Relaxed structures from a DFT study of interstitial O near the interface of SiO2 on Si3N4

They can include metastable forms and reference structures, such as a clean host or a free molecule. Learned potentials proposed many of the starting structures, and made any amorphous part.

A periodic cell (H11N81O76Si97, charge -2), relaxed in r2SCAN:
265
Lattice="11.3 0 0 0 11.3 0 0.0291 0.0511 25.4063" pbc="T T T"
O 6.306 10.127 0.12
Si 6.873 8.603 0.225
N 1.8 6.444 0.323
Si 3.22 9.716 0.281
O 10.506 10.576 0.333
O 8.996 5.897 0.365
N 10.73 7.85 0.424
Si 9.641 2.235 0.674
O 4.985 5.919 0.806
N 4.191 8.353 0.8
O 11.103 2.92 0.888
N 1.682 9.254 0.854
Si 1.174 1.993 1.031
Si 6.119 4.8 1.101
N 3.786 11.134 1.066
N 8.323 3.093 1.284
Si 3.485 3.814 1.322
Si 5.519 10.905 1.265
Si 10.017 6.607 1.404
N 6.281 1.033 1.605
O 2.568 2.521 1.664
N 5.094 3.506 1.732
N 9.273 0.86 1.831
N 6.636 7.952 1.815
Si 10.632 11.12 1.893
N 11.214 5.496 1.988
Si 1.538 6.121 1.95
Si 7.788 1.593 2.072
N 0.687 0.878 2.208
N 2.725 4.951 2.326
N 7.12 5.279 2.436
Si 5.04 8.406 2.362
Si 1.323 9.185 2.562
Si 5.533 2.148 2.724
Si 8.055 3.89 2.796
N 5.218 10.048 2.781
N 9.168 7.112 2.889
H 10.289 9.042 2.946
N 11.001 9.76 2.854
Si 3.769 11.014 2.876
Si 7.412 6.927 2.951
N 1.501 7.535 3.053
N 7.091 2.544 3.403
Si 10.996 4.621 3.453
H 3.65 6.872 3.474
N 2.397 10.18 3.501
N 4.326 1.258 3.628
N 0.894 3.429 3.735
N 9.506 3.853 3.728
N 4.426 7.481 3.681
Si 0.726 1.698 3.83
Si 2.401 4.243 3.852
H 9.743 1.869 4.116
N 10.488 1.281 4.456
Si 9.688 6.739 4.536
N 11.19 6.01 4.623
N 6.851 7.389 4.57
N 2.445 5.674 4.721
Si 1.376 6.929 4.718
N 1.985 1.146 4.885
N 3.456 3.529 4.989
Si 3.548 1.865 5.115
N 8.476 5.573 5.114
Si 1.914 10.72 5.101
H 7.425 2.474 5.224
Si 5.269 7.214 5.159
Si 9.055 4.031 5.456
N 0.356 10.43 5.685
Si 10.319 0.338 5.822
N 9.299 7.809 5.837
Si 7.821 6.867 5.919
N 8.09 2.724 5.961
Si 3.331 5.001 5.966
N 4.898 5.669 6.008
N 1.887 7.719 6.191
N 3.108 10.162 6.223
H 10.91 4.984 6.345
N 8.956 10.706 6.295
H 5.57 10.694 6.433
N 5.1 8.287 6.54
N 10.231 4.285 6.621
N 4.204 1.55 6.684
Si 3.389 8.544 6.789
Si 9.345 9.107 6.911
Si 4.301 11.148 6.993
N 10.788 0.874 7.346
N 2.295 5.2 7.363
Si 5.826 5.281 7.431
N 7.038 6.566 7.384
Si 0.403 10.664 7.403
Si 7.511 2.495 7.568
N 6.102 3.559 7.644
Si 1.845 6.829 7.746
N 7.745 9.172 7.755
Si 8.034 10.918 7.791
N 6.837 0.883 7.922
Si 6.374 8.152 7.852
N 10.808 9.303 7.958
Si 4.707 2.574 8.1
N 1.673 0.218 8.174
Si 10.305 3.791 8.224
N 0.633 3.156 8.251
N 3.193 7.727 8.314
Si 0.567 1.495 8.505
N 8.979 2.722 8.491
Si 1.981 4.081 8.626
N 4.238 10.856 8.707
N 4.926 5.57 8.831
N 3.308 3.134 8.879
N 0.609 7 8.941
Si 5.685 0.388 9.244
N 8.941 11.191 9.218
Si 4.325 7.045 9.437
N 5.671 8.145 9.446
Si 0.275 8.656 9.351
N 10.237 4.898 9.531
Si 2.608 11.004 9.505
Si 9.452 1.507 9.641
H 5.254 4.989 9.594
N 5.131 1.887 9.705
N 1.693 9.597 9.948
N 11.134 1.335 10.063
H 9.398 4.83 10.089
N 1.704 4.862 10.138
Si 0.248 5.778 10.184
N 6.504 10.652 10.27
Si 3.589 2.314 10.427
N 2.471 1.025 10.675
Si 8.065 11.234 10.686
Si 5.938 9.133 10.831
N 8.335 1.653 10.924
N 10.866 8.734 10.899
N 3.862 6.523 11.009
H 8.776 7.06 11.025
Si 2.916 5.065 11.325
Si 0.647 1.024 11.636
Si 1.097 9.341 11.563
N 3.646 3.525 11.694
N 11.152 6.289 11.8
Si 9.946 7.571 11.754
O 7.146 8.819 11.907
N 4.562 9.119 11.871
Si 3.724 7.672 12.296
N 8.706 10.907 12.265
N 2.017 8.081 12.394
N 0.798 10.766 12.38
Si 8.948 1.361 12.489
N 10.556 1.905 12.533
O 2.223 5.504 12.73
Si 1.121 6.68 12.915
O 5.532 4.75 13
Si 7.472 10.032 12.998
N 6.081 11.121 13.005
Si 4.639 10.224 13.248
O 3.24 10.942 13.225
Si 4.383 3.592 13.298
N 9.582 8.164 13.315
O 1.455 1.477 13.39
O 7.862 1.831 13.633
H 10.244 8.888 13.596
O 5.192 2.26 13.712
N 4.557 7.083 13.773
Si 0.116 2.338 13.914
Si 5.912 6.011 13.944
O 7.361 6.805 13.899
Si 1.746 11.026 13.915
Si 6.385 1.216 13.96
O 0.691 3.827 14.2
O 3.358 3.927 14.544
O 0.725 6.952 14.465
Si 8.371 7.968 14.5
O 1.016 9.562 14.517
N 7.592 9.5 14.628
N 4.886 9.586 14.856
O 10.431 1.884 15.107
Si 4.377 8.015 15.227
Si 1.91 3.736 15.331
O 2.216 0.117 15.44
O 6.099 5.252 15.376
Si 1.292 8.224 15.357
O 6.371 0.567 15.468
Si 6.307 10.22 15.594
O 2.854 7.943 15.676
O 1.706 2.332 16.017
O 9.036 7.769 15.962
O 5.336 7.423 16.425
O 1.47 4.859 16.475
Si 10.439 1.86 16.719
Si 6.146 6.053 16.771
Si 1.745 0.701 16.888
O 10.21 5.688 16.874
O 0.659 8.245 16.852
O 8.898 1.558 17.122
O 0.12 0.699 17.197
O 6.281 9.919 17.198
Si 9.144 6.817 17.26
O 10.79 3.269 17.419
Si 0.118 4.745 17.392
O 7.614 6.282 17.416
O 2.015 10.442 17.679
O 5.41 5.094 17.805
O 2.489 1.541 18.123
Si 1.183 9.175 18.107
O 4.889 2.688 18.338
Si 8.093 1.774 18.483
O 7.407 3.257 18.547
Si 5.946 10.737 18.561
O 4.49 0.082 18.681
O 6.965 0.663 18.655
Si 5.908 3.866 18.719
O 9.582 7.478 18.69
O 11.085 9.631 18.818
Si 3.868 1.558 18.88
O 0.375 5.169 18.933
O 2.002 8.189 19.171
Si 9.967 8.784 19.576
O 9.104 1.486 19.717
O 8.582 9.57 19.817
O 6.074 9.804 19.896
O 5.83 4.547 20.19
O 3.846 6.479 20.194
O 3.71 1.998 20.444
Si 0.64 4.938 20.495
Si 2.489 7.359 20.463
O 1.696 3.718 20.629
Si 7.368 9.807 20.859
Si 4.841 5.503 21.043
O 1.331 6.327 21.007
O 10.566 8.651 21.105
Si 8.97 0.945 21.23
Si 3.022 3.132 21.341
O 10.581 4.521 21.34
O 7.659 11.29 21.51
O 10.237 11.316 21.616
O 2.881 8.378 21.692
O 3.93 4.402 21.822
O 5.755 6.421 22.011
O 7.227 8.65 21.998
O 8.932 2.345 22.065
Si 10.836 9.905 22.123
O 1.121 10.208 22.339
Si 10.002 3.496 22.486
O 2.601 2.376 22.694
Si 6.781 7.336 22.857
Si 2.195 9.149 22.922
O 11.252 2.637 23.027
O 8.078 6.438 23.271
O 10.143 9.447 23.51
Si 1.412 2.88 23.631
O 9.299 4.265 23.738
O 1.472 4.561 23.722
O 1.279 8.104 23.772
O 3.684 6.505 23.99
O 3.223 9.783 24.032
Si 8.317 5.334 24.447
N 6.109 7.752 24.384
Si 2.542 5.464 24.558
H 9.518 1.773 24.723
O 1.554 1.848 24.881
O 6.901 4.753 25.035
Si 4.697 7.144 25.126
Si 9.968 9.255 25.092
O 3.373 4.212 25.176
Si 1.083 7.968 25.364
O 8.448 8.867 25.352

A periodic cell (H11N81O76Si97, charge -2), relaxed in r2SCAN:
265
Lattice="11.3 0 0 0 11.3 0 0.0291 0.0511 25.4063" pbc="T T T"
O 6.279 10.12 0.09
Si 6.844 8.594 0.198
N 1.77 6.433 0.313
Si 3.193 9.721 0.264
O 10.472 10.571 0.326
O 9.023 5.852 0.353
N 10.699 7.855 0.426
Si 9.644 2.245 0.676
O 4.969 5.91 0.795
N 4.165 8.352 0.775
N 1.658 9.26 0.846
O 11.109 2.931 0.882
Si 1.169 1.992 1.049
N 3.77 11.139 1.042
Si 6.113 4.803 1.091
Si 5.506 10.912 1.239
N 8.326 3.106 1.281
Si 3.479 3.818 1.332
Si 10.001 6.607 1.404
N 6.276 1.037 1.585
O 2.557 2.529 1.687
N 5.09 3.51 1.725
N 9.264 0.87 1.818
N 6.613 7.955 1.792
Si 1.526 6.131 1.949
Si 10.615 11.125 1.886
N 11.203 5.512 1.997
Si 7.782 1.602 2.059
N 0.671 0.882 2.212
N 2.716 4.965 2.319
Si 5.019 8.416 2.341
N 7.108 5.292 2.425
Si 1.309 9.204 2.556
Si 5.529 2.15 2.711
Si 8.045 3.904 2.791
N 10.984 9.768 2.849
N 5.204 10.059 2.754
Si 7.392 6.945 2.945
N 9.146 7.135 2.874
H 10.276 9.043 2.919
Si 3.757 11.029 2.859
N 1.489 7.555 3.035
N 7.085 2.548 3.388
Si 10.978 4.658 3.47
H 3.632 6.895 3.483
N 2.383 10.204 3.489
N 4.318 1.272 3.61
N 0.872 3.461 3.739
N 9.483 3.899 3.738
N 4.406 7.513 3.672
Si 0.706 1.728 3.823
Si 2.382 4.273 3.848
H 9.735 1.95 4.123
N 10.46 1.315 4.42
Si 9.664 6.792 4.532
N 11.166 6.06 4.624
N 6.834 7.45 4.553
N 2.423 5.711 4.7
Si 1.36 6.97 4.706
N 1.976 1.187 4.865
N 3.454 3.573 4.971
Si 3.54 1.905 5.089
N 8.437 5.638 5.099
Si 1.903 10.762 5.087
H 7.428 2.506 5.202
Si 5.257 7.279 5.154
Si 9.021 4.103 5.458
N 0.344 10.473 5.667
Si 10.302 0.373 5.784
N 9.281 7.866 5.834
N 8.078 2.778 5.944
Si 3.325 5.057 5.944
Si 7.797 6.939 5.916
N 4.882 5.74 6.006
N 1.879 7.784 6.157
N 3.106 10.227 6.204
N 8.942 10.751 6.275
H 10.842 5.103 6.357
H 5.576 10.75 6.401
N 5.097 8.364 6.526
N 4.213 1.605 6.646
N 10.169 4.399 6.637
Si 3.382 8.61 6.761
Si 9.338 9.163 6.918
Si 4.311 11.207 6.968
N 10.769 0.945 7.288
N 2.293 5.279 7.33
Si 5.804 5.371 7.44
N 7.017 6.654 7.39
Si 0.382 10.727 7.389
Si 7.49 2.577 7.546
N 6.09 3.649 7.613
Si 1.839 6.9 7.721
N 7.735 9.249 7.761
Si 8.024 10.993 7.766
N 6.825 0.958 7.888
Si 6.357 8.245 7.868
Si 4.705 2.647 8.043
N 10.796 9.372 7.962
N 1.648 0.295 8.153
N 0.62 3.258 8.183
Si 10.282 3.886 8.229
N 3.189 7.795 8.273
Si 0.55 1.597 8.412
N 8.941 2.823 8.485
Si 1.975 4.163 8.585
N 4.243 10.94 8.681
N 3.306 3.215 8.803
N 4.924 5.679 8.855
N 0.609 7.063 8.917
Si 5.685 0.476 9.218
N 8.909 11.296 9.197
Si 4.308 7.168 9.431
Si 0.303 8.723 9.355
N 5.631 8.292 9.467
Si 2.606 11.071 9.474
Si 9.42 1.607 9.611
N 10.245 4.965 9.552
H 5.28 5.12 9.624
N 5.141 1.983 9.651
N 1.754 9.62 9.901
N 11.095 1.482 9.955
N 1.728 4.934 10.102
H 9.416 4.906 10.127
Si 0.263 5.857 10.182
N 6.494 10.778 10.294
Si 3.608 2.43 10.359
N 2.473 1.153 10.606
Si 8.079 11.313 10.693
N 10.908 8.807 10.896
Si 5.868 9.294 10.873
N 8.421 1.72 10.982
N 3.827 6.706 11.002
H 8.782 7.212 11.132
Si 2.949 5.187 11.274
Si 0.612 0.993 11.403
N 3.776 3.668 11.599
Si 1.131 9.469 11.57
N 11.175 6.365 11.794
Si 10.002 7.684 11.809
N 4.448 9.391 11.92
O 7.048 8.894 11.954
N 0.855 10.919 12.209
N 8.758 10.908 12.229
Si 3.686 7.848 12.314
Si 9.101 1.338 12.503
N 1.986 8.191 12.482
N 10.736 1.879 12.569
O 2.224 5.559 12.66
O 5.758 4.987 12.754
Si 1.14 6.727 12.925
Si 7.53 10.074 13.025
N 6.187 11.222 13.05
Si 4.662 3.808 13.117
Si 4.676 10.457 13.326
N 9.727 8.234 13.4
O 3.566 0.308 13.639
O 5.479 2.501 13.627
O 8.073 1.806 13.703
N 4.607 7.216 13.709
Si 6 6.183 13.829
O 7.443 6.946 13.915
H 10.504 8.802 13.855
Si 6.537 1.324 13.974
Si 0.161 2.171 14.053
O 1.108 3.502 14.07
O 3.655 4.325 14.324
O 1.124 0.948 14.407
O 0.83 6.736 14.511
Si 8.508 8.036 14.557
N 7.686 9.567 14.673
Si 2.634 0.818 14.863
N 4.934 9.668 14.855
O 0.428 9.336 14.978
Si 2.34 3.74 15.111
O 6.097 5.299 15.203
Si 4.373 8.09 15.194
O 10.391 2.251 15.259
O 6.415 0.658 15.487
O 2.969 2.288 15.509
Si 1.183 8.074 15.453
O 2.836 8.081 15.575
Si 6.37 10.288 15.582
O 9.125 7.654 16.02
O 2.695 11.17 16.149
O 1.62 4.489 16.421
O 5.331 7.416 16.376
Si 6.128 6.011 16.639
Si 10.499 1.794 16.798
O 10.296 5.449 16.904
O 0.867 7.692 17.047
O 0.196 0.558 17.09
O 8.974 1.455 17.208
Si 9.174 6.582 17.232
O 6.316 9.928 17.177
O 7.622 6.082 17.275
Si 1.73 0.148 17.415
Si 0.282 4.565 17.406
O 11.036 3.061 17.643
O 5.357 5.029 17.643
O 1.883 10.055 18.193
O 2.314 1.383 18.323
O 4.702 2.7 18.328
Si 1.056 8.689 18.29
O 7.304 3.176 18.393
Si 8.051 1.73 18.482
Si 5.908 10.707 18.53
O 4.444 0.057 18.557
Si 5.825 3.827 18.601
O 6.921 0.63 18.689
O 10.898 9.263 18.725
O 9.465 7.14 18.76
Si 3.807 1.494 18.91
O 0.591 5.08 18.929
O 1.823 7.856 19.438
Si 9.795 8.501 19.584
O 9.018 1.519 19.763
O 8.438 9.346 19.752
O 5.968 9.79 19.88
O 5.842 4.5 20.079
O 3.834 6.308 20.289
O 3.774 1.815 20.506
Si 0.697 4.737 20.505
O 1.764 3.523 20.634
Si 2.472 7.109 20.677
Si 7.279 9.706 20.821
Si 4.889 5.349 21.065
O 10.424 8.496 21.11
Si 8.937 0.852 21.227
O 1.355 6.049 21.227
O 10.587 4.303 21.255
Si 3.081 2.967 21.387
O 7.643 11.17 21.471
O 10.215 11.191 21.486
O 4.037 4.203 21.842
O 2.91 8.204 21.808
O 5.798 6.251 22.046
O 7.126 8.563 21.962
Si 10.787 9.788 22.057
O 8.933 2.192 22.151
O 1.091 10.059 22.192
Si 9.999 3.378 22.486
O 2.619 2.266 22.751
Si 6.761 7.258 22.865
Si 2.162 9.088 22.92
O 11.265 2.556 23.049
O 8.098 6.432 23.287
O 10.132 9.447 23.493
Si 1.42 2.814 23.658
O 9.292 4.229 23.685
O 1.468 4.493 23.73
O 1.218 8.093 23.785
O 3.653 6.47 23.985
O 3.161 9.789 24.012
Si 8.333 5.3 24.438
N 6.077 7.723 24.368
Si 2.512 5.433 24.564
H 9.518 1.785 24.727
O 1.555 1.796 24.913
O 6.903 4.747 25.026
Si 4.664 7.128 25.116
Si 9.942 9.252 25.076
O 3.359 4.195 25.184
O 8.417 8.853 25.303
Si 1.052 7.964 25.377

A periodic cell (H11N81O76Si97, charge -1, net moment 1 μB), relaxed in r2SCAN:
265
Lattice="11.3 0 0 0 11.3 0 0.0291 0.0511 25.4063" pbc="T T T"
O 6.29 10.131 0.113
Si 6.857 8.608 0.22
N 1.784 6.449 0.319
Si 3.203 9.721 0.277
O 10.491 10.58 0.322
O 8.984 5.895 0.364
N 10.712 7.855 0.419
Si 9.628 2.24 0.668
O 4.97 5.921 0.796
N 4.175 8.357 0.793
N 1.665 9.258 0.849
O 11.088 2.927 0.895
Si 1.157 1.998 1.038
Si 6.106 4.803 1.088
N 3.768 11.139 1.061
N 8.306 3.096 1.275
Si 3.47 3.82 1.32
Si 5.503 10.909 1.257
Si 10.002 6.611 1.399
N 6.262 1.037 1.597
O 2.551 2.529 1.671
N 5.079 3.51 1.725
N 9.257 0.863 1.82
N 6.618 7.957 1.81
Si 1.522 6.125 1.946
Si 10.614 11.122 1.882
N 11.199 5.501 1.984
Si 7.771 1.594 2.06
N 0.671 0.877 2.207
N 2.71 4.958 2.326
N 7.103 5.282 2.426
Si 5.022 8.411 2.354
Si 1.303 9.188 2.553
Si 5.516 2.152 2.715
Si 8.037 3.893 2.785
N 10.98 9.762 2.845
N 5.201 10.053 2.775
Si 7.393 6.929 2.942
N 9.149 7.115 2.885
H 10.269 9.043 2.93
Si 3.752 11.018 2.866
N 1.48 7.54 3.05
N 7.074 2.545 3.394
Si 10.978 4.623 3.445
H 3.628 6.878 3.463
N 2.38 10.182 3.491
N 4.306 1.264 3.622
N 0.874 3.432 3.733
N 9.488 3.855 3.72
N 4.404 7.487 3.675
Si 0.706 1.7 3.819
Si 2.38 4.248 3.847
H 9.721 1.872 4.086
N 10.461 1.282 4.431
Si 9.665 6.739 4.527
N 11.167 6.011 4.622
N 6.83 7.391 4.567
N 2.419 5.678 4.72
Si 1.351 6.932 4.71
N 1.961 1.147 4.884
N 3.431 3.532 4.99
Si 3.525 1.868 5.101
N 8.451 5.572 5.106
Si 5.247 7.217 5.148
Si 1.895 10.72 5.084
H 7.408 2.476 5.193
Si 9.033 4.032 5.443
N 0.332 10.417 5.661
Si 10.289 0.322 5.777
N 9.278 7.8 5.839
N 8.063 2.726 5.943
Si 7.797 6.863 5.912
Si 3.306 5.005 5.96
N 4.871 5.675 6.008
N 1.861 7.723 6.19
N 3.088 10.162 6.214
H 10.88 4.993 6.333
N 8.927 10.697 6.27
H 5.556 10.69 6.424
N 5.076 8.287 6.537
N 10.202 4.295 6.617
N 4.182 1.551 6.675
Si 3.366 8.545 6.779
Si 9.317 9.103 6.9
Si 4.284 11.15 6.973
N 10.758 0.877 7.296
N 2.27 5.208 7.365
Si 5.798 5.287 7.426
N 7.015 6.565 7.383
Si 0.376 10.662 7.371
Si 7.478 2.505 7.54
N 6.072 3.563 7.638
Si 1.823 6.837 7.74
N 7.715 9.174 7.742
Si 6.347 8.15 7.84
Si 7.993 10.916 7.752
N 6.806 0.891 7.907
N 10.784 9.313 7.957
N 1.651 0.227 8.136
Si 4.681 2.574 8.082
Si 10.273 3.81 8.219
N 0.602 3.171 8.257
N 3.171 7.734 8.312
Si 0.542 1.507 8.421
N 8.944 2.737 8.472
Si 1.959 4.093 8.623
N 4.22 10.868 8.697
N 4.901 5.574 8.833
N 3.281 3.135 8.865
N 0.595 7.013 8.952
Si 5.668 0.396 9.235
N 8.899 11.191 9.179
Si 0.264 8.671 9.342
Si 4.303 7.052 9.432
N 5.649 8.155 9.444
N 10.229 4.892 9.548
Si 2.595 11.016 9.457
Si 9.413 1.499 9.578
H 5.243 5 9.597
N 5.1 1.889 9.702
N 1.696 9.613 9.923
N 11.091 1.29 9.969
H 9.345 4.939 10.033
N 1.692 4.862 10.148
Si 0.24 5.785 10.188
N 6.49 10.667 10.271
Si 3.565 2.337 10.41
N 2.412 1.053 10.65
Si 8.064 11.229 10.668
Si 5.933 9.143 10.822
N 8.378 1.643 10.923
N 10.892 8.768 10.912
N 3.844 6.537 11.013
H 8.803 7.096 11
Si 2.904 5.074 11.337
Si 0.625 0.946 11.437
Si 1.142 9.349 11.544
N 3.642 3.529 11.692
Si 9.962 7.599 11.749
N 11.161 6.316 11.808
O 7.145 8.812 11.893
N 4.56 9.148 11.877
N 8.75 10.874 12.23
Si 3.747 7.684 12.301
N 2.039 8.111 12.417
N 0.899 10.793 12.364
Si 9.031 1.318 12.458
N 10.691 1.832 12.5
O 2.212 5.509 12.751
O 5.569 4.767 12.95
Si 1.133 6.709 12.917
Si 7.513 10.009 12.988
N 6.14 11.115 12.999
Si 4.451 3.588 13.261
N 9.589 8.19 13.309
Si 4.689 10.242 13.251
O 3.328 11.049 13.294
O 7.965 1.794 13.619
O 5.296 2.273 13.649
H 10.202 8.965 13.555
N 4.594 7.085 13.761
Si 6.468 1.214 13.937
O 1.453 1.345 13.871
Si 5.949 6.007 13.923
O 7.397 6.802 13.894
Si 1.819 11.048 13.919
Si 0.125 2.258 13.959
O 0.793 3.697 14.29
O 3.441 3.883 14.53
O 0.744 7.032 14.464
Si 8.396 7.964 14.512
N 7.622 9.498 14.632
O 1.203 9.678 14.657
N 4.915 9.588 14.85
O 10.348 1.929 15.105
Si 4.441 8.006 15.223
O 6.123 5.223 15.341
Si 2.045 3.646 15.375
Si 1.374 8.237 15.389
O 6.42 0.578 15.451
Si 6.335 10.233 15.595
O 2.484 0.153 15.651
O 2.921 7.911 15.705
O 9.075 7.741 15.96
O 2.068 2.272 16.213
O 5.432 7.417 16.39
O 1.557 4.775 16.491
Si 10.406 1.853 16.713
Si 6.197 6.019 16.742
O 10.299 5.675 16.868
O 0.694 8.243 16.852
O 0.149 0.705 17.108
Si 1.79 0.723 17.091
O 8.887 1.554 17.153
O 6.266 9.94 17.196
Si 9.194 6.775 17.251
O 10.863 3.234 17.391
Si 0.188 4.712 17.395
O 7.675 6.2 17.378
O 2.009 10.417 17.703
O 5.41 5.099 17.771
Si 1.164 9.144 18.142
O 4.777 2.718 18.335
O 2.359 1.475 18.453
Si 8.06 1.78 18.505
O 7.341 3.243 18.528
Si 5.921 10.744 18.566
O 4.468 0.108 18.674
O 6.94 0.665 18.667
Si 5.846 3.865 18.708
O 9.603 7.451 18.682
O 11.057 9.625 18.8
O 0.435 5.117 18.937
Si 3.849 1.567 18.997
O 1.98 8.173 19.194
Si 9.945 8.768 19.575
O 9.081 1.511 19.727
O 8.552 9.54 19.794
O 6.047 9.809 19.896
O 5.784 4.543 20.176
O 3.829 6.468 20.205
Si 0.673 4.901 20.511
Si 2.477 7.344 20.492
O 3.835 2.015 20.559
O 1.758 3.707 20.658
Si 7.351 9.803 20.852
O 1.32 6.311 21.022
Si 4.835 5.511 21.062
O 10.555 8.65 21.094
Si 8.957 0.947 21.237
O 10.6 4.48 21.324
Si 3.072 3.142 21.415
O 7.649 11.287 21.492
O 10.225 11.309 21.591
O 2.87 8.377 21.699
O 3.952 4.427 21.893
O 5.767 6.435 21.995
O 7.223 8.657 21.997
O 8.925 2.337 22.081
Si 10.823 9.904 22.118
O 1.108 10.208 22.324
Si 10.004 3.485 22.49
O 2.616 2.377 22.746
Si 6.781 7.344 22.86
Si 2.179 9.155 22.925
O 11.252 2.621 23.027
O 8.077 6.447 23.271
O 10.124 9.45 23.5
Si 1.401 2.878 23.652
O 9.302 4.274 23.728
O 1.45 4.561 23.724
O 1.259 8.111 23.768
O 3.665 6.511 23.984
O 3.207 9.792 24.028
Si 8.311 5.336 24.442
N 6.095 7.755 24.379
Si 2.524 5.468 24.554
H 9.513 1.782 24.716
O 1.532 1.838 24.893
O 6.891 4.757 25.023
Si 4.681 7.148 25.118
Si 9.951 9.259 25.084
O 3.352 4.215 25.174
O 8.431 8.87 25.344
Si 1.065 7.972 25.36
